Relaxed surfaces of IrPt3Ge4 (P21/m)

Miller indices refer to the conventional cell with roughly a = 5.7 Å, b = 3.6 Å, c = 12.3 Å, beta = 90.1°. A slab's termination, or an adsorbate's site, needn't be the most stable one. Unless it was free, the lattice is the bulk crystal's, which may come from another functional.

A (012) slab (48 Ge, 12 Ir and 36 Pt atoms), relaxed in RPBE with the first 48 atoms held:
96
Lattice="11.4227 0 0 -0.0477 14.6163 0 0 0 23.0368" pbc="T T F"
Ge 1.096 1.865 5.89
Ge 6.807 1.865 5.89
Ge 1.76 12.784 5.904
Ge 7.471 12.784 5.904
Ge 1.815 5.547 5.996
Ge 7.526 5.547 5.996
Ge 0.985 9.173 6.162
Ge 6.696 9.173 6.162
Pt 2.867 3.368 7.033
Pt 8.579 3.368 7.033
Pt 2.899 10.665 7.037
Pt 8.61 10.665 7.037
Pt 0.019 14.314 6.992
Pt 5.731 14.314 6.992
Pt 2.837 0.362 7.142
Pt 8.549 0.362 7.142
Ir 0.058 7.025 7.056
Ir 5.77 7.025 7.056
Pt 0.084 4.009 7.163
Pt 5.796 4.009 7.163
Pt 2.862 7.641 7.172
Pt 8.573 7.641 7.172
Ir 0.081 11.31 7.151
Ir 5.793 11.31 7.151
Ge 4.698 1.85 7.895
Ge 10.409 1.85 7.895
Ge 3.928 12.813 7.896
Ge 9.639 12.813 7.896
Ge 3.973 5.522 7.972
Ge 9.684 5.522 7.972
Ge 4.694 9.166 8.049
Ge 10.405 9.166 8.049
Ge 1.188 0 9.199
Ge 6.899 0 9.199
Ge 1.698 3.651 9.218
Ge 7.409 3.651 9.218
Ge 1.574 10.948 9.157
Ge 7.285 10.948 9.157
Ge 1.068 7.329 9.256
Ge 6.779 7.329 9.256
Ir 0.016 5.241 10.161
Ir 5.728 5.241 10.161
Pt 2.79 8.92 10.23
Pt 8.502 8.92 10.23
Pt 2.813 1.622 10.308
Pt 8.524 1.622 10.308
Pt -0.005 12.558 10.271
Pt 5.706 12.558 10.271
Pt 2.85 12.999 10.233
Pt 8.562 12.997 10.232
Pt 5.667 2.063 10.271
Pt 11.38 2.063 10.269
Pt 2.874 5.702 10.31
Pt 8.584 5.701 10.312
Ir 5.646 9.381 10.375
Ir 11.357 9.381 10.375
Ge 4.528 0.003 11.337
Ge 10.237 0.004 11.34
Ge 4.602 7.291 11.279
Ge 10.313 7.29 11.28
Ge 3.962 10.967 11.317
Ge 9.673 10.967 11.318
Ge 4.082 3.671 11.374
Ge 9.796 3.671 11.377
Ge 0.972 5.451 12.486
Ge 6.69 5.453 12.483
Ge 1.735 1.8 12.64
Ge 7.452 1.802 12.641
Ge 1.693 9.095 12.564
Ge 7.405 9.095 12.564
Ge 0.968 12.768 12.641
Ge 6.683 12.768 12.639
Ir 5.581 3.309 13.375
Ir 11.294 3.308 13.381
Pt 2.802 6.977 13.368
Pt 8.515 6.978 13.369
Pt 5.582 10.609 13.366
Pt 11.293 10.608 13.368
Pt 2.83 14.254 13.395
Pt 8.541 14.255 13.399
Pt 5.648 0.302 13.546
Pt 2.763 3.947 13.503
Pt 8.478 3.949 13.504
Ir 5.607 7.592 13.483
Ir 11.318 7.592 13.485
Pt 8.511 11.25 13.508
Pt 2.798 11.25 13.507
Pt 11.356 0.304 13.55
Ge 4.679 5.443 14.357
Ge 10.391 5.442 14.37
Ge 3.85 9.075 14.533
Ge 9.562 9.074 14.535
Ge 3.905 1.832 14.626
Ge 9.618 1.834 14.642
Ge 4.572 12.751 14.645
Ge 10.282 12.753 14.647
